Relaxed structures: R-3m RbSmSe2(10-11) on P63mc ZnO(10-10)

2 cells of RbSmSe2(10-11) on 4 of ZnO(10-10), with [01-1-1] along [2-42-3]; the film is strained by +1.9% and −3.9% in the plane and +1.7% along its normal. The learned potential PET-MAD placed the film on the substrate, for up to three pairs of terminations. DFT then relaxed up to 6 Å on each side of the interface, with the rest of the substrate held and the rest of the film rigid, and the same atoms of each slab alone.

The interface (64 O, 10 Rb, 20 Se, 10 Sm and 64 Zn atoms), relaxed in r2SCAN+rVV10:
168
Lattice="6.4641 5.2019 0 -6.4641 5.2019 0 0 0 53.76" pbc="T T F"
O -1.619 3.217 6.799
O 1.613 3.217 6.799
O -1.619 8.418 6.799
O 1.613 8.418 6.799
Zn -4.855 5.027 7.123
Zn -1.623 5.027 7.123
Zn 1.609 5.027 7.123
Zn 4.841 5.027 7.123
Zn -3.235 2.608 7.601
Zn -0.003 2.608 7.601
Zn 3.229 2.608 7.601
Zn -0.003 7.809 7.601
O -0.007 0.644 7.728
O -3.239 5.846 7.728
O -0.007 5.845 7.728
O 3.225 5.846 7.728
O -3.233 3.234 9.557
O -0.001 3.234 9.557
O 3.231 3.235 9.557
Zn -3.234 5.194 9.63
Zn -0.002 5.194 9.63
Zn 3.231 5.194 9.63
O -0.001 8.436 9.557
Zn -0.002 10.396 9.63
Zn -1.617 2.624 10.475
Zn 1.615 2.624 10.475
O -4.849 5.846 10.507
O -1.617 5.846 10.507
O 1.615 5.846 10.507
O 4.847 5.846 10.507
Zn -1.617 7.826 10.475
Zn 1.615 7.826 10.475
O -1.616 3.228 12.361
O 1.616 3.228 12.361
Zn -4.848 5.204 12.361
Zn -1.616 5.204 12.361
Zn 1.616 5.204 12.361
Zn 4.848 5.204 12.361
O -1.616 8.43 12.361
O 1.616 8.43 12.361
O 0 0.627 13.294
Zn -3.232 2.603 13.294
Zn 0 2.603 13.294
Zn 3.232 2.603 13.294
O -3.232 5.829 13.294
O 0 5.829 13.294
O 3.232 5.829 13.294
Zn 0 7.805 13.294
Zn 0 0.002 15.16
O -3.232 3.228 15.16
O 0 3.228 15.16
O 3.232 3.228 15.16
Zn -3.232 5.204 15.16
Zn 0 5.204 15.16
Zn 3.232 5.204 15.16
O 0 8.43 15.16
Zn -1.616 2.603 16.093
Zn 1.616 2.603 16.093
O -4.848 5.829 16.093
O -1.616 5.829 16.093
O 1.616 5.829 16.093
O 4.848 5.829 16.093
Zn -1.616 7.805 16.093
Zn 1.616 7.805 16.093
O -1.616 3.228 17.959
O 1.616 3.228 17.959
Zn -4.848 5.204 17.959
Zn -1.616 5.204 17.959
Zn 1.616 5.204 17.959
Zn 4.848 5.204 17.959
O -1.616 8.43 17.959
O 1.616 8.43 17.959
O 0 0.627 18.892
Zn -3.232 2.603 18.892
Zn 0 2.603 18.892
Zn 3.232 2.603 18.892
O -3.232 5.829 18.892
O 0 5.829 18.892
O 3.232 5.829 18.892
Zn 0 7.805 18.892
Zn 0 0.002 20.758
O -3.232 3.228 20.758
O 0 3.228 20.758
O 3.232 3.228 20.758
Zn -3.232 5.204 20.758
Zn 0 5.204 20.758
Zn 3.232 5.204 20.758
O 0 8.43 20.758
Zn -1.616 2.603 21.691
Zn 1.616 2.603 21.691
O -4.848 5.829 21.691
O -1.616 5.829 21.691
O 1.616 5.829 21.691
O 4.848 5.829 21.691
Zn -1.616 7.805 21.691
Zn 1.616 7.805 21.691
O -1.568 3.241 23.536
Zn -1.623 5.217 23.547
Zn 1.662 5.194 23.546
O 1.615 8.457 23.545
O 1.599 3.226 23.567
Zn -4.866 5.247 23.607
Zn 4.855 5.195 23.551
O -1.658 8.427 23.569
Zn 3.265 7.731 24.329
O -3.216 5.876 24.442
O 0.032 5.866 24.385
Zn -0.013 7.831 24.422
O -0.053 0.627 24.538
Zn 0.004 2.59 24.524
Zn 3.184 2.63 24.53
O 3.26 5.77 24.545
O -3.141 3.197 26.144
Zn 0.117 5.186 26.211
Zn -3.131 5.167 26.331
O -0.082 8.505 26.334
O 0.072 3.2 26.424
O 3.132 3.249 26.48
Zn 3.259 5.249 26.499
Zn 6.332 5.285 26.483
Zn -1.674 7.635 26.928
Zn 1.65 7.864 26.865
O -4.823 5.588 27.052
O -1.484 5.813 27.101
Zn -1.624 2.69 27.237
O 1.622 5.998 27.158
Zn 1.6 2.272 27.376
O 4.792 5.917 27.636
Rb 0.346 5.05 29.225
Se -2.532 3.795 29.25
Se 1.017 1.82 29.74
Sm 4.673 6.379 29.994
Sm -4.902 4.241 30.575
Se -1.173 9.032 31.224
Se 2.044 6.611 31.398
Rb -1.145 5.773 32.219
Rb 2.171 3.256 32.35
Se -1.029 2.349 33.013
Se -4.225 5.047 33.158
Sm 5.906 4.905 34.05
Sm 2.747 7.474 34.053
Se 3.215 4.817 35.05
Se -0.017 7.418 35.05
Rb 0.079 3.943 35.919
Rb -3.154 6.544 35.919
Se 0.175 0.471 36.789
Se -3.057 3.072 36.789
Sm 3.943 5.664 37.784
Sm 0.711 8.264 37.784
Se 1.251 5.651 38.78
Se -1.981 8.252 38.78
Rb 1.347 2.176 39.649
Rb -1.885 4.776 39.649
Se 4.675 6.507 40.52
Se 1.443 9.108 40.52
Sm 1.979 6.497 41.514
Sm -1.253 9.098 41.514
Se 2.445 3.759 42.346
Se -0.781 6.342 42.333
Rb -3.975 5.548 43.386
Rb -0.66 2.876 43.458
Se 5.818 4.714 44.186
Se 2.627 7.354 44.231
Sm 3.037 4.506 44.947
Sm -0.194 7.149 44.906
Se 0.525 4.749 46.105
Se -2.719 7.276 46.058
Rb -2.572 4.153 47.092

The strained slab of R-3m RbSmSe2(10-11) alone (10 Rb, 20 Se and 10 Sm atoms), relaxed in r2SCAN+rVV10:
40
Lattice="6.4641 5.2019 0 -6.4641 5.2019 0 0 0 32" pbc="T T F"
Rb 0.872 4.72 6.618
Se 1.026 1.574 7.608
Se -2.227 4.106 7.551
Sm -1.53 1.673 8.789
Sm -4.766 4.305 8.757
Se 2.084 6.631 9.477
Se -1.103 9.275 9.538
Rb 2.239 3.268 10.334
Rb -1.079 5.939 10.257
Se -0.931 2.517 11.397
Se -4.152 5.093 11.388
Sm 5.981 4.928 12.269
Sm 2.737 7.516 12.267
Se 3.266 4.875 13.253
Se 0.034 7.476 13.253
Rb 0.13 4 14.122
Rb -3.102 6.601 14.122
Se 0.226 0.528 14.993
Se -3.006 3.129 14.993
Sm 3.995 5.721 15.987
Sm 0.763 8.322 15.987
Se 1.302 5.708 16.983
Se -1.93 8.309 16.983
Rb 1.398 2.233 17.852
Rb -1.834 4.834 17.852
Se 4.726 6.564 18.723
Se 1.494 9.165 18.723
Sm 2.031 6.555 19.718
Sm -1.201 9.156 19.718
Se 2.497 3.816 20.549
Se -0.73 6.399 20.536
Rb -3.924 5.605 21.589
Rb -0.609 2.933 21.661
Se 5.87 4.771 22.389
Se 2.679 7.411 22.434
Sm -0.142 7.206 23.109
Sm 3.088 4.563 23.151
Se 0.577 4.806 24.308
Se -2.668 7.333 24.261
Rb -2.521 4.211 25.295
